Relaxed point defects in Cs3NdO3 (C2/m)

Each is one defect in a periodic cell, named by the atoms that it adds and removes. Nearby atoms may have rearranged, and its site needn't be the most stable one. Unless it was free, the lattice is the bulk crystal's, which may come from another functional.

N in place of one O atom (Cs24NNd8O23, charge -1), loosely relaxed in r2SCAN+rVV10:
56
Lattice="-5.307 -6.3526 7.5407 -5.307 6.3526 7.5407 -10.7365 -6.3526 -7.4825" pbc="T T T"
N -10.393 -6.353 -4.807
Cs -7.45 -3.345 -3.764
Nd -10.18 -6.361 -2.527
O -12.464 -6.35 -2.51
O -9.214 -4.52 -1.673
O -13.262 -1.819 -1.702
O -5.211 -1.8 -1.694
Cs -14.731 -6.367 -1.015
Cs -12.023 -8.972 0.003
Cs -12.026 -3.734 0.002
Cs -8.007 -2.607 0.014
Cs -16.035 -10.115 0.08
Cs -16.032 -2.588 0.093
Cs -9.371 -6.34 1.103
Cs -13.39 0.005 1.125
Cs -5.334 0.009 1.134
O -6.82 -4.545 1.749
O -10.775 -1.828 1.737
O -2.814 -1.843 1.72
O -14.817 -8.145 1.771
O -14.806 -4.56 1.764
Nd -9.914 -0.002 2.608
Nd -13.9 -6.354 2.651
O -11.628 -6.359 2.683
O -7.638 -0.007 2.67
Nd -1.93 -0.01 2.672
Cs -16.681 -9.425 3.773
Cs -16.664 -3.264 3.78
Cs -8.686 -3.309 3.791
Cs -12.751 -3.004 3.768
Cs -4.634 -3.04 3.801
Cs -4.646 3.041 3.802
O -13.702 -6.342 4.936
O -9.711 0.001 4.893
Nd -19.453 -6.355 4.975
Nd -11.425 -6.354 4.967
Nd -7.435 0 4.956
O -10.501 -4.559 5.84
O -18.555 -4.541 5.829
O -6.557 -1.811 5.837
O -6.549 1.806 5.835
O -14.526 -1.848 5.87
Cs -12 -0.01 6.439
Cs -16.011 -6.368 6.466
Cs -7.939 -6.364 6.504
Cs -13.318 -3.754 7.555
Cs -9.311 -2.615 7.569
Cs -9.32 2.61 7.558
Cs -6.658 0.009 8.66
O -16.077 -4.525 9.278
O -8.09 -4.502 9.276
O -12.144 -1.805 9.295
Nd -11.228 -0.002 10.155
O -8.954 -0.006 10.175
Cs -14.009 -3.044 11.324
O -10.994 0.007 12.435

N in place of one O atom (Cs24NNd8O23, charge +1), loosely relaxed in r2SCAN+rVV10:
56
Lattice="-5.307 -6.3526 7.5407 -5.307 6.3526 7.5407 -10.7365 -6.3526 -7.4825" pbc="T T T"
N -10.244 -6.585 -4.934
Cs -7.34 -3.295 -3.701
Nd -10.12 -6.386 -2.59
O -12.383 -6.298 -2.649
O -9.172 -4.64 -1.687
O -13.243 -1.833 -1.697
O -5.234 -1.804 -1.707
Cs -14.682 -6.363 -1.081
Cs -12.014 -8.958 0.035
Cs -12.037 -3.751 0.045
Cs -15.929 -2.62 0.034
Cs -7.991 -2.629 0.048
Cs -9.354 -6.364 1.147
Cs -5.366 -0.002 1.114
Cs -13.314 0.175 1.16
O -14.813 -4.591 1.746
O -6.787 -4.557 1.728
O -14.829 -8.203 1.792
O -10.855 -1.818 1.78
O -2.967 -1.727 1.797
Nd -13.916 -6.389 2.639
Nd -9.924 -0.025 2.642
Nd -1.835 -0.028 2.56
O -11.644 -6.381 2.686
O -7.658 -0.013 2.666
Cs -16.721 -9.4 3.809
Cs -16.745 -3.383 3.78
Cs -8.698 -3.329 3.787
Cs -4.74 -3.079 3.778
Cs -12.763 -3.048 3.762
Cs -4.688 3.048 3.77
O -13.722 -6.336 4.923
O -9.695 0.021 4.916
Nd -7.424 0.005 4.949
Nd -19.451 -6.363 4.994
Nd -11.448 -6.343 4.967
O -10.516 -4.542 5.822
O -6.548 -1.806 5.827
O -6.511 1.815 5.804
O -18.536 -4.571 5.893
O -14.59 -1.761 5.984
Cs -7.966 -6.386 6.434
Cs -15.991 -6.413 6.463
Cs -11.964 -0.052 6.483
Cs -5.296 -3.723 7.506
Cs -9.304 -2.638 7.54
Cs -9.318 2.615 7.545
Cs -13.298 -3.768 7.582
Cs -6.632 -0.007 8.614
O -16.154 -4.566 9.32
O -8.132 -4.632 9.254
O -12.082 -1.839 9.298
Nd -11.184 -0.011 10.14
O -8.905 0.01 10.196
Cs -13.985 -3.036 11.324
O -10.989 0.003 12.42

N in place of one O atom (Cs24NNd8O23, atomic moments summing to 0.7 μB), loosely relaxed in r2SCAN+rVV10:
56
Lattice="-5.307 -6.3526 7.5407 -5.307 6.3526 7.5407 -10.7365 -6.3526 -7.4825" pbc="T T T"
N -10.282 -6.35 -4.906
Cs -7.416 -3.315 -3.722
O -12.393 -6.357 -2.629
Nd -10.122 -6.353 -2.502
O -13.258 -1.816 -1.666
O -5.229 -1.813 -1.713
O -9.204 -4.574 -1.617
Cs -14.693 -6.365 -1.071
Cs -16.01 -10.087 0.037
Cs -12.019 -3.742 0.042
Cs -15.998 -2.622 0.046
Cs -12.018 -8.968 0.058
Cs -7.999 -2.616 0.06
Cs -13.337 0.016 1.131
Cs -5.376 0.018 1.105
Cs -9.359 -6.336 1.152
O -2.925 -1.753 1.744
O -14.83 -8.159 1.771
O -14.823 -4.544 1.772
O -6.803 -4.542 1.774
O -10.829 -1.809 1.757
Nd -13.927 -6.353 2.646
Nd -9.929 -0.005 2.637
Nd -1.916 -0.005 2.578
O -11.652 -6.354 2.691
O -7.656 -0.001 2.68
Cs -16.735 -9.395 3.79
Cs -16.701 -3.314 3.827
Cs -8.691 -3.306 3.8
Cs -4.704 -3.051 3.768
Cs -12.703 -3.041 3.802
Cs -4.716 3.048 3.777
O -13.722 -6.347 4.929
O -9.714 -0.009 4.919
Nd -19.451 -6.355 4.994
Nd -11.445 -6.352 4.973
Nd -7.438 -0.002 4.964
O -10.52 -4.548 5.831
O -6.542 -1.811 5.835
O -6.536 1.801 5.841
O -18.543 -4.552 5.877
O -14.526 -1.793 5.911
Cs -15.984 -6.378 6.487
Cs -7.978 -6.372 6.461
Cs -11.983 -0.017 6.495
Cs -13.319 -3.746 7.589
Cs -9.31 -2.622 7.562
Cs -9.326 2.619 7.551
Cs -6.641 0.018 8.621
O -8.191 -4.578 9.302
O -16.135 -4.547 9.306
O -12.128 -1.811 9.317
Nd -11.201 -0.004 10.166
O -8.922 -0.013 10.194
Cs -14.019 -3.052 11.326
O -10.989 0.004 12.448
